Relaxed structures from a DFT study of these cases:
- a Ga dangling bond (backed by three N) with added H near the interface of SiO2 on the polar faces of GaN
- a Ga dangling bond (backed by three N) near the interface of SiO2 on the polar faces of GaN

They can include metastable forms and reference structures, such as a clean host or a free molecule. Learned potentials proposed many of the starting structures, and made any amorphous part.

A periodic cell (Ga79H6N75O73Si33, charge +2), relaxed in r2SCAN:
266
Lattice="11.4786 0 0 -0.4415 11.4701 0 0.483 -0.349 25.1699" pbc="T T T"
N 2.307 8.857 0.432
N 8.462 7.211 0.511
N 4.597 11.123 0.606
N 9.383 4.192 0.705
N 6.252 4.893 0.747
N 3.227 5.743 0.72
N 0.12 6.49 0.712
N 5.413 8.02 0.685
N 1.892 0.47 0.846
N 10.712 9.57 0.827
N 7.724 10.363 0.847
N 10.318 1.196 0.907
N 7.2 1.935 0.897
N 1.013 3.478 0.851
N 4.11 2.731 0.961
Ga 10.255 7.743 1.246
Ga 4.074 9.355 1.211
Ga 3.72 0.89 1.345
Ga 8.019 5.445 1.265
Ga 1.88 7.073 1.256
Ga 7.202 8.556 1.319
Ga 1.031 10.097 1.31
Ga 6.763 0.121 1.382
Ga 8.982 2.441 1.431
Ga 2.764 4.007 1.434
Ga 11.126 4.751 1.355
Ga 5 6.216 1.37
Ga 0.567 1.712 1.494
Ga 5.881 3.196 1.518
Ga 9.458 10.897 1.489
N 1.901 7.051 3.25
N 10.254 7.78 3.245
N 4.095 9.322 3.22
N 6.755 0.126 3.346
N 3.682 0.896 3.331
N 11.15 4.729 3.322
N 8.062 5.5 3.261
N 4.99 6.261 3.317
N 7.193 8.54 3.28
N 1.026 10.075 3.279
N 0.587 1.683 3.421
N 8.955 2.442 3.39
N 5.871 3.196 3.437
N 2.77 3.983 3.373
N 9.421 10.85 3.418
Ga 3.218 5.776 3.946
Ga 0.124 6.528 3.899
Ga 8.511 7.265 3.935
Ga 5.418 8.055 3.921
Ga 2.352 8.82 3.927
Ga 10.747 9.543 3.942
Ga 1.916 0.379 3.962
Ga 10.293 1.172 4.022
Ga 7.195 1.902 4.007
Ga 4.088 2.681 4.001
Ga 1.003 3.478 3.995
Ga 9.38 4.243 3.961
Ga 6.319 5 3.98
Ga 7.64 10.317 3.968
Ga 4.548 11.082 3.957
N 1.9 0.382 5.921
N 7.179 1.915 5.947
N 1.004 3.464 5.934
N 9.378 4.246 5.918
N 6.309 5.003 5.933
N 3.234 5.764 5.902
N 0.133 6.523 5.88
N 8.51 7.277 5.903
N 5.431 8.05 5.899
N 2.356 8.829 5.896
N 10.754 9.558 5.901
N 7.64 10.323 5.927
N 4.55 11.09 5.925
N 10.292 1.164 5.972
N 4.083 2.694 5.956
Ga 8.944 2.453 6.541
Ga 11.153 4.736 6.532
Ga 1.909 7.043 6.504
Ga 10.274 7.794 6.536
Ga 9.418 10.821 6.547
Ga 6.76 0.128 6.572
Ga 3.656 0.893 6.56
Ga 0.6 1.673 6.57
Ga 5.864 3.217 6.559
Ga 2.757 3.995 6.559
Ga 8.059 5.511 6.595
Ga 4.989 6.275 6.575
Ga 7.192 8.549 6.573
Ga 4.117 9.314 6.574
Ga 1.019 10.084 6.578
N 1.94 7.039 8.442
N 6.773 0.13 8.529
N 3.652 0.894 8.512
N 0.616 1.663 8.528
N 8.93 2.447 8.469
N 5.853 3.22 8.507
N 2.726 4.003 8.508
N 11.152 4.709 8.484
N 4.997 6.264 8.546
N 10.272 7.792 8.493
N 7.206 8.55 8.539
N 9.444 10.803 8.497
N 8.041 5.502 8.559
N 4.138 9.308 8.551
N 1.026 10.086 8.557
Ga 10.279 1.164 9.024
Ga 0.166 6.516 9.001
Ga 7.175 1.937 9.14
Ga 4.063 2.715 9.071
Ga 9.381 4.21 9.138
Ga 2.348 8.795 9.147
Ga 4.556 11.124 9.138
Ga 1.918 0.391 9.243
Ga 0.985 3.447 9.199
Ga 6.276 4.971 9.249
Ga 3.223 5.764 9.177
Ga 8.522 7.277 9.205
Ga 5.472 8.022 9.219
Ga 10.757 9.538 9.216
Ga 7.685 10.333 9.176
N 10.242 1.179 10.898
N 0.243 6.519 10.871
N 3.999 2.752 10.955
N 7.136 1.948 11.086
N 9.373 4.199 11.073
N 3.244 5.753 11.117
N 2.389 8.793 11.101
N 7.752 10.357 11.122
N 4.545 11.145 11.116
N 0.911 3.423 11.227
N 8.523 7.262 11.177
N 5.496 8.043 11.233
N 1.94 0.404 11.294
N 6.23 4.943 11.255
N 10.801 9.48 11.253
Ga 4.146 9.339 11.51
Ga 11.116 4.839 11.623
Ga 6.81 0.154 11.717
Ga 0.436 1.559 11.736
Ga 8.93 2.41 11.681
Ga 5.733 3.109 11.747
Ga 10.356 7.593 11.691
Ga 9.543 10.904 11.695
Ga 3.762 1.04 11.766
Ga 2.732 3.983 11.792
Ga 8.028 5.445 11.777
Ga 1.908 7.005 11.763
Ga 7.282 8.61 11.901
Ga 1.099 10.037 11.93
Ga 4.942 6.263 11.973
O 10.652 6.056 13.059
O 10.98 0.332 13.188
O 4.899 2.025 13.206
H 2.759 3.928 13.324
H 1.716 6.897 13.29
O 8.938 1.968 13.434
O 6.21 11.266 13.446
O 8.206 5.298 13.557
O 7.42 8.912 13.69
O 1.471 9.755 13.666
O 4.838 6.36 13.787
Si 9.834 0.918 14.267
Si 9.624 5.575 14.254
Si 7.09 10.331 14.419
O 8.52 11.096 14.734
Si 4.979 2.411 14.818
O 6.074 3.626 14.862
O 10.171 4.233 14.934
O 3.159 8.049 14.851
Si 2.397 9.479 14.945
O 3.57 10.614 14.949
Si 3.946 6.655 15.107
O 3.522 2.898 15.319
O 2.826 5.462 15.263
O 9.646 6.821 15.279
O 10.588 1.671 15.475
O 5.447 1.179 15.736
O 0.997 3.481 15.671
O 6.118 10.221 15.721
Si 10.907 3.199 15.936
Si 2.503 4.01 15.919
O 7.383 5.842 16.015
Si 4.75 11.06 15.982
Si 6.792 4.313 16.155
O 1.558 9.537 16.306
Si 8.532 6.944 16.438
O 4.778 6.777 16.525
O 8.203 8.523 16.641
O 7.92 3.295 16.69
O 10.519 9.863 16.847
O 5.629 4.443 17.283
O 10.362 3.363 17.465
O 2.643 4.146 17.495
Si 0.506 9.577 17.511
Si 9.038 9.646 17.483
O 4.232 10.787 17.485
O 8.129 10.973 17.666
Si 5.281 5.933 17.85
O 9.129 6.47 17.864
Si 8.83 3.204 18.042
O 0.531 8.152 18.301
O 0.929 10.777 18.532
O 6.615 6.434 18.669
O 8.589 1.817 18.814
Si 2.76 4.876 18.916
O 4.077 5.828 18.915
Si 4.889 -0.183 19.013
Si 8.023 0.315 18.977
O 9.386 9.188 19.005
O 6.431 0.274 19.122
O 8.359 4.361 19.084
Si 8.145 5.97 19.057
O 1.47 5.8 19.215
O 3.998 1.152 19.268
Si 0.998 7.299 19.6
O 2.923 3.653 19.937
O 4.046 10.052 20.014
Si 1.2 -0.142 20.054
O 1.636 1.406 20.255
Si 3.119 2.092 20.26
O 2.271 8.055 20.252
O 8.155 11.078 20.327
Si 9.435 10.098 20.354
O 8.605 6.617 20.458
O 10.705 11.088 20.485
O 11.24 7.138 20.657
Si 2.879 9.386 20.936
O 1.702 10.489 21.062
Si 9.774 7.366 21.292
O 9.471 8.949 21.479
O 3.931 2.175 21.66
O 5.415 0.065 22.318
O 3.259 8.957 22.473
Si 4.82 1.48 22.784
O 9.675 6.755 22.824
O 5.728 8.96 23.407
O 4.927 4.461 23.507
O 11.078 4.574 23.543
O 1.138 7.637 23.497
O 9.767 2.219 23.635
O 6.026 2.262 23.559
O 8.381 4.424 23.63
O 2.331 5.024 23.569
O 1.13 1.2 23.736
O 6.979 6.552 23.656
O 7.792 -0.241 23.814
O 4.288 6.897 23.789
O 8.309 8.632 23.836
Si 2.291 8.705 23.766
O 9.92 10.646 23.831
Ga 5.608 10.697 23.784
O 3.719 0.987 23.934
Ga 0.765 5.895 23.909
Si 8.538 7.048 23.932
O 1.617 10.191 23.881
Si 9.801 3.763 24.044
Ga 6.625 4.042 23.958
Ga 10.863 0.89 24.089
Si 3.777 5.377 24.09
Si 5.743 7.556 24.08
Si 8.451 10.167 24.24
Si 2.31 0.269 24.25
H 7.666 1.551 25.041
H 1.504 3.078 24.996
H 11.14 9.344 24.979
H 4.671 2.409 25.115

A periodic cell (Ga79H6N75O73Si33, charge +1, net moment 1 μB), relaxed in HSE06:
266
Lattice="11.4786 0 0 -0.4415 11.4701 0 0.483 -0.349 25.1699" pbc="T T T"
N 2.308 8.86 0.449
N 8.461 7.217 0.516
N 4.596 11.127 0.617
N 9.385 4.198 0.709
N 3.226 5.744 0.726
N 0.123 6.493 0.73
N 5.413 8.025 0.701
N 6.25 4.893 0.753
N 10.714 9.577 0.833
N 1.895 0.474 0.854
N 10.315 1.202 0.914
N 7.2 1.939 0.907
N 1.012 3.482 0.858
N 7.723 10.365 0.858
N 4.112 2.733 0.973
Ga 4.076 9.362 1.226
Ga 8.016 5.445 1.267
Ga 1.885 7.074 1.272
Ga 10.258 7.749 1.258
Ga 7.201 8.559 1.33
Ga 1.033 10.102 1.32
Ga 6.761 0.127 1.392
Ga 3.722 0.896 1.359
Ga 8.98 2.447 1.44
Ga 2.766 4.007 1.442
Ga 11.125 4.752 1.369
Ga 5 6.214 1.377
Ga 0.567 1.716 1.5
Ga 5.881 3.198 1.529
Ga 9.458 10.903 1.497
N 10.254 7.788 3.249
N 4.094 9.331 3.227
N 3.681 0.904 3.339
N 11.149 4.738 3.327
N 8.062 5.509 3.26
N 4.988 6.269 3.319
N 1.901 7.06 3.256
N 7.192 8.548 3.284
N 1.025 10.083 3.284
N 6.755 0.134 3.352
N 0.585 1.691 3.422
N 8.954 2.452 3.393
N 5.87 3.205 3.443
N 2.769 3.991 3.376
N 9.421 10.859 3.421
Ga 3.218 5.784 3.947
Ga 0.123 6.536 3.902
Ga 8.51 7.273 3.934
Ga 5.417 8.062 3.92
Ga 2.351 8.829 3.929
Ga 10.744 9.553 3.943
Ga 1.913 0.39 3.96
Ga 10.29 1.184 4.02
Ga 7.194 1.914 4.006
Ga 4.086 2.694 4
Ga 1.001 3.487 3.995
Ga 9.377 4.254 3.961
Ga 6.319 5.01 3.977
Ga 7.639 10.327 3.966
Ga 4.547 11.092 3.958
N 1.898 0.393 5.918
N 7.179 1.927 5.945
N 1 3.475 5.93
N 9.376 4.257 5.916
N 6.309 5.014 5.928
N 3.231 5.776 5.898
N 0.132 6.534 5.881
N 8.511 7.287 5.902
N 5.43 8.06 5.898
N 2.354 8.839 5.897
N 10.75 9.567 5.9
N 7.639 10.333 5.925
N 4.55 11.101 5.926
N 10.289 1.175 5.97
N 4.081 2.706 5.954
Ga 3.655 0.905 6.543
Ga 8.943 2.464 6.529
Ga 5.864 3.227 6.545
Ga 2.753 4.005 6.545
Ga 11.151 4.744 6.524
Ga 1.909 7.049 6.499
Ga 10.275 7.8 6.529
Ga 9.417 10.831 6.534
Ga 6.762 0.14 6.555
Ga 0.597 1.684 6.554
Ga 8.058 5.519 6.583
Ga 4.988 6.281 6.56
Ga 7.194 8.557 6.559
Ga 4.118 9.322 6.561
Ga 1.018 10.093 6.559
N 1.933 7.057 8.439
N 6.774 0.147 8.516
N 3.647 0.912 8.5
N 0.611 1.679 8.518
N 8.927 2.464 8.462
N 5.852 3.236 8.499
N 2.722 4.021 8.492
N 11.147 4.728 8.477
N 4.993 6.278 8.533
N 10.271 7.805 8.492
N 7.207 8.564 8.531
N 4.135 9.325 8.548
N 1.018 10.104 8.543
N 9.437 10.82 8.49
N 8.039 5.516 8.554
Ga 10.272 1.183 9
Ga 4.056 2.739 9.043
Ga 0.163 6.53 8.993
Ga 7.172 1.954 9.117
Ga 9.379 4.229 9.119
Ga 2.339 8.815 9.115
Ga 4.556 11.148 9.1
Ga 1.911 0.408 9.203
Ga 0.98 3.469 9.171
Ga 6.273 4.991 9.223
Ga 3.22 5.778 9.156
Ga 8.518 7.29 9.184
Ga 5.471 8.032 9.18
Ga 10.749 9.556 9.184
Ga 7.678 10.35 9.154
N 10.238 1.196 10.88
N 3.993 2.774 10.931
N 0.227 6.533 10.878
N 7.13 1.963 11.074
N 9.366 4.215 11.063
N 3.232 5.773 11.103
N 2.381 8.84 11.086
N 7.746 10.377 11.108
N 4.546 11.17 11.085
N 0.904 3.441 11.201
N 8.52 7.275 11.17
N 5.492 8.059 11.211
N 10.793 9.501 11.235
N 1.933 0.422 11.276
N 6.222 4.965 11.253
Ga 4.152 9.364 11.424
Ga 11.109 4.845 11.605
Ga 6.805 0.168 11.694
Ga 3.752 1.058 11.698
Ga 0.437 1.589 11.682
Ga 8.927 2.423 11.65
Ga 5.725 3.123 11.698
Ga 1.904 7.029 11.722
Ga 10.349 7.619 11.652
Ga 9.54 10.924 11.656
Ga 2.718 3.994 11.774
Ga 8.031 5.455 11.758
Ga 4.928 6.284 11.918
Ga 7.283 8.626 11.864
Ga 1.084 10.063 11.883
O 10.674 6.035 13.08
O 10.974 0.347 13.167
O 4.865 2.03 13.186
H 2.74 3.927 13.305
O 8.939 1.984 13.412
O 6.19 11.267 13.429
O 8.207 5.3 13.547
O 7.407 8.916 13.663
O 1.419 9.775 13.668
O 4.755 6.454 13.773
H 2.251 7.49 14.03
Si 9.825 0.924 14.228
Si 9.62 5.567 14.242
Si 7.091 10.336 14.375
O 8.512 11.102 14.695
Si 4.932 2.368 14.791
O 2.796 7.857 14.792
O 6.012 3.597 14.888
O 10.141 4.238 14.973
Si 2.281 9.528 14.965
O 3.633 10.38 14.977
Si 3.929 6.536 15.127
O 3.476 2.816 15.342
O 2.831 5.364 15.276
O 9.61 6.806 15.284
O 10.547 1.659 15.471
O 5.37 1.106 15.686
O 0.953 3.442 15.708
O 6.156 10.21 15.711
Si 10.854 3.176 15.95
Si 2.467 3.921 15.945
O 7.317 5.846 16.006
Si 4.774 10.994 15.987
Si 6.737 4.314 16.155
O 1.526 9.555 16.349
Si 8.492 6.923 16.432
O 4.688 6.832 16.532
O 7.849 3.306 16.723
O 8.179 8.5 16.67
O 10.488 9.838 16.844
O 5.549 4.482 17.251
O 10.299 3.332 17.478
O 2.608 4.105 17.512
Si 9.01 9.634 17.493
O 4.242 10.751 17.486
Si 0.451 9.565 17.552
O 8.106 10.96 17.68
Si 5.226 5.952 17.857
O 9.071 6.425 17.854
Si 8.772 3.196 18.061
O 0.513 8.127 18.299
O 0.867 10.771 18.552
O 6.563 6.434 18.666
O 8.524 1.808 18.821
Si 2.721 4.842 18.929
O 4.017 5.828 18.904
Si 4.867 -0.221 19.025
Si 7.995 0.296 18.992
O 9.393 9.204 19.01
O 6.407 0.227 19.139
O 8.299 4.35 19.105
Si 8.095 5.959 19.062
O 1.428 5.766 19.215
O 3.98 1.117 19.262
Si 0.964 7.267 19.607
O 2.915 3.624 19.941
O 4.007 10.006 19.997
Si 1.181 -0.155 20.086
O 2.241 8.018 20.241
O 1.651 1.379 20.286
Si 3.134 2.066 20.283
O 8.142 11.071 20.333
O 8.562 6.629 20.44
Si 9.425 10.101 20.37
O 10.684 11.097 20.514
O 11.195 7.115 20.641
Si 2.855 9.341 20.945
O 1.673 10.435 21.053
Si 9.737 7.353 21.294
O 9.457 8.939 21.471
O 3.979 2.172 21.646
O 5.354 0.038 22.351
O 3.241 8.901 22.459
Si 4.839 1.478 22.808
O 9.628 6.748 22.81
O 5.724 8.963 23.424
O 4.933 4.495 23.505
O 1.133 7.649 23.529
O 9.798 2.243 23.624
O 6.044 2.252 23.568
O 8.369 4.421 23.649
O 11.059 4.614 23.55
O 2.34 5.044 23.571
O 1.125 1.175 23.742
O 6.969 6.569 23.668
O 7.793 -0.246 23.824
O 4.272 6.922 23.823
O 8.318 8.639 23.842
Si 2.307 8.694 23.791
Ga 5.608 10.702 23.794
O 9.911 10.655 23.843
O 3.7 1.054 23.948
Ga 0.779 5.899 23.941
Si 8.521 7.053 23.949
O 1.685 10.202 23.878
Ga 6.609 4.012 23.969
Ga 10.858 0.896 24.109
Si 9.799 3.779 24.054
Si 3.786 5.39 24.1
Si 5.735 7.565 24.102
Si 2.325 0.281 24.265
Si 8.448 10.17 24.26
H 1.506 3.08 25.006
H 11.14 9.35 24.989
H 7.655 1.555 25.053
H 4.671 2.402 25.129

A periodic cell (Ga79H6N75O73Si33, charge +2), relaxed in HSE06:
266
Lattice="11.4786 0 0 -0.4415 11.4701 0 0.483 -0.349 25.1699" pbc="T T T"
N 2.317 8.862 0.438
N 8.473 7.219 0.507
N 4.605 11.133 0.606
N 9.396 4.202 0.703
N 6.261 4.899 0.744
N 3.235 5.75 0.72
N 0.133 6.497 0.726
N 5.424 8.028 0.689
N 1.906 0.479 0.844
N 10.725 9.582 0.826
N 10.325 1.206 0.905
N 7.209 1.943 0.897
N 1.023 3.487 0.852
N 7.733 10.369 0.85
N 4.122 2.74 0.965
Ga 10.268 7.753 1.245
Ga 4.086 9.366 1.207
Ga 3.733 0.902 1.344
Ga 8.026 5.449 1.254
Ga 1.895 7.079 1.26
Ga 7.212 8.562 1.313
Ga 1.045 10.107 1.304
Ga 6.771 0.132 1.375
Ga 8.989 2.45 1.427
Ga 2.776 4.013 1.432
Ga 11.135 4.757 1.359
Ga 5.01 6.219 1.363
Ga 0.575 1.721 1.486
Ga 5.892 3.204 1.515
Ga 9.468 10.908 1.483
N 10.264 7.793 3.244
N 4.103 9.336 3.219
N 6.765 0.14 3.341
N 3.69 0.91 3.329
N 11.158 4.744 3.324
N 8.071 5.514 3.252
N 4.997 6.274 3.312
N 1.91 7.065 3.253
N 7.203 8.553 3.273
N 1.035 10.088 3.276
N 0.594 1.697 3.413
N 8.964 2.458 3.386
N 5.88 3.21 3.433
N 2.778 3.998 3.371
N 9.43 10.865 3.412
Ga 1.923 0.398 3.942
Ga 9.385 4.259 3.948
Ga 3.227 5.791 3.935
Ga 0.132 6.542 3.889
Ga 8.518 7.278 3.918
Ga 5.428 8.068 3.899
Ga 2.36 8.834 3.915
Ga 10.753 9.559 3.925
Ga 7.648 10.333 3.948
Ga 4.557 11.1 3.938
Ga 10.3 1.19 4.005
Ga 7.204 1.92 3.992
Ga 4.097 2.699 3.983
Ga 1.01 3.492 3.98
Ga 6.329 5.015 3.96
N 1.906 0.403 5.907
N 7.188 1.935 5.937
N 4.092 2.711 5.945
N 1.007 3.48 5.923
N 9.384 4.262 5.91
N 6.32 5.018 5.918
N 3.239 5.783 5.9
N 0.141 6.54 5.885
N 8.518 7.291 5.893
N 5.441 8.067 5.885
N 2.362 8.843 5.898
N 10.756 9.574 5.89
N 7.648 10.34 5.914
N 4.559 11.11 5.913
N 10.298 1.182 5.963
Ga 6.772 0.148 6.537
Ga 3.664 0.911 6.524
Ga 0.604 1.69 6.539
Ga 8.952 2.469 6.516
Ga 5.874 3.234 6.532
Ga 2.762 4.005 6.522
Ga 11.157 4.745 6.507
Ga 5.004 6.288 6.534
Ga 1.916 7.055 6.489
Ga 10.278 7.81 6.507
Ga 7.205 8.566 6.54
Ga 4.134 9.332 6.531
Ga 1.021 10.106 6.532
Ga 9.424 10.839 6.517
Ga 8.067 5.524 6.569
N 6.784 0.157 8.504
N 3.654 0.917 8.49
N 0.618 1.689 8.513
N 8.935 2.47 8.456
N 5.86 3.246 8.496
N 2.73 4.018 8.48
N 11.151 4.73 8.472
N 5.012 6.286 8.52
N 1.938 7.063 8.466
N 10.271 7.815 8.481
N 7.214 8.573 8.519
N 4.153 9.338 8.528
N 1.02 10.12 8.53
N 9.446 10.828 8.48
N 8.046 5.522 8.551
Ga 10.279 1.189 8.989
Ga 4.068 2.738 9.029
Ga 0.138 6.529 8.953
Ga 2.361 8.861 9.045
Ga 7.181 1.961 9.105
Ga 9.381 4.23 9.111
Ga 3.257 5.758 9.096
Ga 7.686 10.359 9.138
Ga 4.57 11.162 9.081
Ga 1.918 0.421 9.188
Ga 0.987 3.474 9.159
Ga 6.285 4.997 9.215
Ga 8.519 7.297 9.169
Ga 5.482 8.043 9.161
Ga 10.751 9.565 9.167
N 10.248 1.202 10.874
N 3.995 2.783 10.921
N 0.206 6.54 10.873
N 7.134 1.972 11.065
N 9.369 4.222 11.062
N 3.245 5.776 11.094
N 2.396 8.86 11.062
N 7.752 10.384 11.095
N 4.549 11.181 11.069
N 0.912 3.452 11.203
N 8.522 7.278 11.159
N 5.497 8.07 11.195
N 10.799 9.5 11.227
N 1.942 0.421 11.286
N 6.212 4.984 11.27
Ga 1.933 7.061 11.301
Ga 4.177 9.383 11.426
Ga 8.931 2.424 11.644
Ga 11.104 4.838 11.619
Ga 9.542 10.928 11.648
Ga 6.814 0.176 11.685
Ga 3.763 1.066 11.693
Ga 0.442 1.592 11.673
Ga 5.729 3.131 11.692
Ga 10.33 7.637 11.66
Ga 2.723 3.985 11.772
Ga 8.033 5.462 11.755
Ga 4.934 6.322 11.925
Ga 7.29 8.637 11.851
Ga 1.075 10.072 11.88
O 10.698 6.05 13.086
O 10.967 0.316 13.165
O 4.873 2.031 13.171
H 2.788 3.987 13.301
O 8.934 1.963 13.398
O 6.167 11.225 13.405
O 8.225 5.317 13.541
O 7.418 8.897 13.65
O 1.478 9.581 13.61
O 4.573 6.663 13.746
Si 9.815 0.903 14.223
Si 9.635 5.567 14.248
Si 7.077 10.312 14.363
O 8.487 11.093 14.691
Si 4.937 2.351 14.781
O 6.008 3.586 14.898
O 3.622 10.342 14.946
O 10.159 4.225 14.955
Si 2.25 9.531 14.983
Si 3.9 6.533 15.175
O 3.474 2.792 15.318
O 2.822 5.339 15.293
O 9.622 6.79 15.306
O 2.692 7.835 15.274
O 10.547 1.641 15.455
O 5.367 1.076 15.653
O 0.957 3.416 15.705
O 6.132 10.171 15.689
Si 10.856 3.155 15.941
H 2.008 7.494 15.873
Si 2.472 3.88 15.954
O 7.347 5.78 16.023
Si 4.761 10.969 15.971
Si 6.759 4.253 16.183
O 1.401 9.745 16.294
O 4.75 6.719 16.541
Si 8.497 6.881 16.456
O 7.875 3.232 16.712
O 8.14 8.447 16.694
O 10.401 9.854 16.832
O 5.595 4.393 17.305
O 10.315 3.304 17.47
O 2.634 4.059 17.517
Si 0.369 9.638 17.539
Si 8.941 9.61 17.508
O 4.216 10.755 17.467
O 8.002 10.907 17.689
Si 5.257 5.866 17.893
O 9.093 6.392 17.872
Si 8.792 3.143 18.062
O 0.543 8.158 18.205
O 0.766 10.812 18.57
O 6.585 6.375 18.69
O 8.552 1.756 18.822
Si 2.703 4.825 18.926
O 4.028 5.773 18.918
Si 4.817 -0.19 19.008
Si 7.94 0.274 19.001
O 9.386 9.206 19.015
O 6.35 0.282 19.136
O 8.32 4.3 19.099
O 1.421 5.794 19.116
Si 8.12 5.908 19.078
O 3.905 1.135 19.227
Si 0.96 7.29 19.539
O 2.823 3.625 19.966
O 3.96 10.042 19.981
Si 1.116 -0.151 20.122
O 2.243 8.019 20.178
O 1.616 1.367 20.347
Si 3.091 2.068 20.293
O 8.069 11.027 20.337
Si 9.379 10.095 20.384
O 8.583 6.58 20.453
O 11.193 7.149 20.576
O 10.617 11.116 20.553
Si 2.825 9.339 20.92
O 1.605 10.39 21.042
Si 9.748 7.345 21.284
O 9.431 8.921 21.469
O 3.992 2.175 21.619
O 5.353 0.043 22.342
O 3.23 8.884 22.422
Si 4.847 1.489 22.792
O 9.66 6.752 22.806
O 5.724 8.967 23.411
O 6.057 2.26 23.548
O 4.941 4.497 23.5
O 11.075 4.61 23.545
O 1.132 7.656 23.524
O 9.799 2.245 23.62
O 8.384 4.436 23.646
O 2.348 5.051 23.563
O 1.13 1.176 23.732
O 6.982 6.572 23.653
O 7.803 -0.246 23.814
O 4.282 6.927 23.813
O 8.325 8.636 23.84
Si 2.315 8.694 23.773
Ga 5.618 10.708 23.777
O 9.921 10.653 23.835
O 3.705 1.077 23.936
Ga 0.786 5.903 23.934
Si 8.537 7.05 23.936
O 1.716 10.21 23.864
Si 9.811 3.782 24.047
Ga 6.62 4.019 23.954
Ga 10.864 0.898 24.096
Si 3.794 5.395 24.091
Si 5.747 7.568 24.087
Si 2.338 0.291 24.253
Si 8.457 10.169 24.251
H 7.666 1.561 25.042
H 1.517 3.089 25
H 11.148 9.352 24.98
H 4.677 2.409 25.12
